Relaxed structures: Fdd2 Ag2O3(110) on P42/mnm TiO2(110)

2 cells of Ag2O3(110) on 3 of TiO2(110), with [001] along [1-11]; the film is strained by −1.2% and −3.1% in the plane and +1.6% along its normal. The learned potential PET-MAD placed the film on the substrate, for up to three pairs of terminations. DFT then relaxed up to 6 Å on each side of the interface, with the rest of the substrate held and the rest of the film rigid, and the same atoms of each slab alone.

The interface (48 Ag, 144 O and 36 Ti atoms), relaxed in r2SCAN+rVV10:
228
Lattice="2.9574 6.4877 0 -5.9148 6.4877 0 0 0 60.48" pbc="T T F"
O -5.905 6.484 7.716
O -2.947 6.484 7.716
O 0.01 6.484 7.716
O -1.474 2.026 8.844
O -1.473 4.46 8.85
O 1.485 4.46 8.85
Ti -4.418 6.491 8.778
Ti -1.461 6.491 8.778
Ti 1.497 6.491 8.778
O -4.431 8.514 8.844
O -1.474 8.514 8.844
O -1.473 10.948 8.85
Ti -2.954 3.245 9.172
Ti 0.004 3.245 9.172
Ti -2.954 9.732 9.172
O 0 0.003 10.255
O -2.957 6.491 10.255
O 0 6.491 10.255
O 0 3.242 10.969
O -2.957 9.73 10.969
O 0 9.73 10.969
Ti -5.903 6.487 12.107
Ti -2.946 6.487 12.107
Ti 0.012 6.487 12.107
O -4.437 5.187 12.215
O -1.48 5.187 12.215
O 1.478 5.187 12.215
O -4.437 7.786 12.216
O -1.479 7.786 12.216
O 1.478 7.786 12.216
Ti -1.479 3.243 12.327
Ti 1.478 3.243 12.327
Ti -1.479 9.731 12.327
O -2.957 3.244 13.503
O 0 3.244 13.503
O -2.957 9.732 13.503
O 0 0 14.207
O -2.957 6.488 14.207
O 0 6.488 14.207
O -1.479 1.974 15.477
Ti -2.957 3.244 15.477
Ti 0 3.244 15.477
O -1.479 4.514 15.477
O 1.479 4.514 15.477
Ti -4.436 6.488 15.477
Ti -1.479 6.488 15.477
Ti 1.479 6.488 15.477
O -4.436 8.462 15.477
O -1.479 8.462 15.477
Ti -2.957 9.732 15.477
O -1.479 11.001 15.477
O 0 0 16.747
O -2.957 6.488 16.747
O 0 6.488 16.747
O -2.957 3.244 17.451
O 0 3.244 17.451
O -2.957 9.732 17.451
Ti 0 0 18.721
Ti -1.479 3.244 18.721
Ti 1.479 3.244 18.721
O -4.436 5.218 18.721
O -1.479 5.218 18.721
O 1.479 5.218 18.721
Ti -2.957 6.488 18.721
Ti 0 6.488 18.721
O -4.436 7.758 18.721
O -1.479 7.758 18.721
O 1.479 7.758 18.721
Ti -1.479 9.732 18.721
O -2.957 3.244 19.991
O 0 3.244 19.991
O -2.957 9.732 19.991
O 0 0 20.695
O -2.957 6.488 20.695
O 0 6.488 20.695
Ti -4.438 6.486 21.804
O -1.473 1.964 21.991
Ti -2.946 3.275 22.044
O -1.479 4.518 21.965
O 1.479 4.521 21.963
Ti -1.404 6.519 21.999
Ti 1.406 6.461 22.009
O -4.439 8.442 21.985
O -1.486 8.449 21.991
O -1.481 11.011 21.954
Ti -0.015 3.222 22.052
Ti -2.963 9.736 22.064
O -2.972 6.45 23.226
O -0.001 6.476 23.224
O -2.945 12.943 23.239
O -2.96 3.301 23.942
O -2.974 9.774 23.945
O 0.008 3.276 23.96
Ti -2.943 6.486 25.012
Ti 2.935 6.481 25.033
Ti 1.43 3.26 25.347
O -1.544 7.738 25.288
O 1.539 7.747 25.308
Ti -1.449 9.747 25.305
Ti -1.474 3.289 25.404
O -4.438 5.255 25.422
O -4.428 7.708 25.364
O -1.503 5.277 25.457
O 1.502 5.271 25.451
Ti 0.009 6.587 25.725
O -0.044 9.613 26.439
O 0.021 3.222 26.476
O -2.953 9.673 26.524
O 0.022 6.867 27.444
O -1.582 4.262 28.165
Ag -2.99 8.989 28.44
Ag -3.19 4.958 29
O 1.776 5.499 29.146
Ag -0.166 5.961 29.176
O 0.291 2.314 29.283
Ag -1.68 2.642 29.302
O -2.173 6.658 29.299
O -0.813 9.521 29.304
O -4.493 5.571 30.399
Ag 2.696 6.623 30.494
O -3.171 8.822 30.483
Ag 1.135 3.485 30.646
O 1.042 7.715 30.719
O -0.424 4.743 30.766
Ag -2.899 6.503 31.295
Ag -1.475 9.577 31.266
O -2.681 3.695 31.86
O -5.348 7.724 31.931
O 2.06 4.571 32.008
O -1.196 7.096 32.038
Ag -0.542 5.373 32.691
Ag 0.949 8.53 32.658
O -3.471 6.127 33.216
O -2.015 9.393 33.231
O -0.035 3.588 33.531
Ag -5.43 6.499 33.454
Ag -3.965 9.78 33.489
O 1.47 6.809 33.551
O -2.38 2.686 34.589
O -0.902 5.93 34.589
Ag -2.467 7.164 34.654
Ag -0.988 10.408 34.654
O -4.093 8.302 34.882
O -2.615 11.546 34.882
Ag -0.716 3.525 35.437
Ag 0.762 6.769 35.437
O -0.455 0.904 36.119
O 1.023 4.148 36.119
O -3.068 4.908 36.116
O -1.59 8.152 36.116
Ag -4.227 8.93 36.815
Ag -2.748 12.174 36.815
O -1.305 3.214 37.368
O 0.173 6.457 37.368
Ag -3.241 3.627 37.605
Ag -1.762 6.871 37.605
O -3.751 7.152 37.662
O -2.273 10.396 37.662
O 1.298 3.018 38.718
O 2.777 6.262 38.718
Ag -0.267 4.252 38.784
Ag 1.212 7.496 38.784
O -1.894 5.391 39.011
O -0.415 8.634 39.011
Ag -4.432 7.102 39.566
Ag -2.953 10.345 39.566
O -0.869 1.997 40.245
O 0.61 5.241 40.245
O -2.692 7.724 40.248
O -1.213 10.968 40.248
Ag -2.027 6.019 40.945
Ag -0.549 9.262 40.945
O -5.021 6.79 41.497
O -3.542 10.034 41.497
Ag 0.437 3.96 41.734
Ag 1.916 7.204 41.734
O -1.552 4.241 41.791
O -0.073 7.485 41.791
O -2.418 6.595 42.847
O -0.939 9.839 42.847
Ag -3.982 7.829 42.913
Ag -2.504 11.073 42.913
O 0.305 2.479 43.14
O 1.784 5.723 43.14
Ag -2.232 4.19 43.695
Ag -0.753 7.434 43.695
O -0.493 4.813 44.378
O -4.584 5.573 44.375
O 0.986 8.057 44.378
O -3.105 8.817 44.375
Ag 0.172 3.107 45.074
Ag 1.651 6.351 45.074
O -2.821 3.879 45.626
O -1.343 7.123 45.626
Ag -3.278 7.536 45.863
O -5.267 7.817 45.92
Ag -1.799 10.78 45.863
O -3.788 11.061 45.92
O -0.218 3.684 46.977
Ag -1.783 4.917 47.042
O 1.261 6.927 46.977
Ag -0.304 8.161 47.042
O -3.382 6.095 47.303
O -1.903 9.339 47.303
Ag -0.048 1.254 47.844
Ag 1.431 4.497 47.844
O -2.333 2.684 48.442
O -0.854 5.928 48.442
O -4.264 8.438 48.535
O -2.785 11.681 48.535
Ag -3.552 6.75 49.266
Ag -2.073 9.994 49.266
O -0.609 0.95 49.81
O 0.87 4.194 49.81
Ag -1.078 4.652 49.936
Ag 0.401 7.896 49.936
O -3.023 4.966 50.008
O -1.544 8.21 50.008
Ag 0.463 2.255 51.139
Ag 1.942 5.499 51.139
O -3.922 7.393 51.151
O -2.443 10.637 51.151
O -1.281 3.297 51.39
O 0.197 6.541 51.39
Ag -3.424 4.019 51.939
Ag -1.945 7.262 51.939
O -2.532 5.61 52.736
O -1.053 8.853 52.736

The strained slab of Fdd2 Ag2O3(110) alone (48 Ag and 72 O atoms), relaxed in r2SCAN+rVV10:
120
Lattice="2.9574 6.4877 0 -5.9148 6.4877 0 0 0 38.4" pbc="T T F"
O -1.834 4.221 6.77
O -0.36 7.47 6.767
Ag -3.383 5.022 7.677
Ag -1.905 8.271 7.679
O 0.273 2.522 7.974
O 1.751 5.769 7.968
Ag -0.182 6.036 8.147
Ag -1.659 2.789 8.151
O -2.229 6.456 8.297
O -0.746 9.697 8.306
O -4.574 5.593 9.245
O -3.095 8.838 9.252
Ag 1.2 3.5 9.405
Ag 2.678 6.741 9.404
O -0.376 4.686 9.643
O 1.102 7.927 9.645
Ag -2.983 6.444 10.244
Ag -1.502 9.686 10.249
O -2.722 3.805 10.888
O -1.247 7.051 10.887
O -5.302 7.745 10.863
O -3.826 10.994 10.864
Ag -0.547 5.355 11.582
Ag 0.933 8.597 11.583
O -3.525 6.111 12.162
O -2.047 9.354 12.164
O -0.054 3.592 12.438
Ag -5.477 6.503 12.368
O 1.426 6.834 12.439
Ag -3.999 9.749 12.368
O -2.415 2.684 13.5
O -0.936 5.928 13.5
Ag -2.501 7.162 13.566
Ag -1.022 10.406 13.566
O -4.128 8.3 13.793
O -2.649 11.544 13.793
Ag -0.751 3.524 14.348
Ag 0.728 6.767 14.348
O -0.49 0.902 15.03
O 0.989 4.146 15.03
O -3.103 4.907 15.027
O -1.624 8.15 15.027
Ag -4.261 8.928 15.727
Ag -2.783 12.172 15.727
O -1.34 3.212 16.279
O 0.139 6.456 16.279
Ag -3.275 3.626 16.516
Ag -1.797 6.87 16.516
O -3.786 7.151 16.573
O -2.307 10.394 16.573
O 1.263 3.017 17.629
O 2.742 6.261 17.629
Ag -0.301 4.251 17.695
Ag 1.177 7.494 17.695
O -1.928 5.389 17.922
O -0.45 8.633 17.922
Ag -4.466 7.1 18.477
Ag -2.987 10.344 18.477
O -0.903 1.995 19.157
O 0.576 5.239 19.157
O -2.726 7.722 19.16
O -1.248 10.966 19.16
Ag -2.062 6.017 19.856
Ag -0.583 9.261 19.856
O -5.055 6.788 20.408
O -3.576 10.032 20.408
Ag 0.403 3.958 20.645
Ag 1.882 7.202 20.645
O -1.586 4.239 20.702
O -0.108 7.483 20.702
O -2.452 6.593 21.759
Ag -4.017 7.827 21.824
O -0.973 9.837 21.759
Ag -2.538 11.071 21.824
O 0.271 2.478 22.051
O 1.75 5.721 22.051
Ag -2.267 4.189 22.606
Ag -0.788 7.433 22.606
O -0.527 4.811 23.289
O -4.619 5.572 23.286
O 0.952 8.055 23.289
O -3.14 8.816 23.286
Ag 0.138 3.106 23.985
Ag 1.616 6.349 23.985
O -2.856 3.877 24.538
O -1.377 7.121 24.538
Ag -3.312 7.535 24.774
O -5.302 7.816 24.832
Ag -1.834 10.778 24.774
O -3.823 11.059 24.832
O -0.252 3.682 25.888
O 1.226 6.926 25.888
Ag -1.817 4.916 25.953
Ag -0.339 8.159 25.953
O -3.417 6.093 26.214
O -1.938 9.337 26.214
Ag -0.082 1.252 26.756
Ag 1.397 4.496 26.756
O -2.368 2.683 27.353
O -0.889 5.927 27.353
O -4.298 8.436 27.446
O -2.82 11.68 27.446
Ag -3.586 6.748 28.177
Ag -2.108 9.992 28.177
O -0.644 0.948 28.721
O 0.835 4.192 28.721
Ag -1.112 4.651 28.847
Ag 0.367 7.895 28.847
O -3.058 4.965 28.919
O -1.579 8.208 28.919
Ag 0.429 2.254 30.05
Ag 1.908 5.497 30.05
O -3.956 7.392 30.062
O -2.477 10.636 30.062
O -1.316 3.295 30.301
O 0.163 6.539 30.301
Ag -3.458 4.017 30.85
Ag -1.98 7.261 30.85
O -2.567 5.608 31.647
O -1.088 8.852 31.647
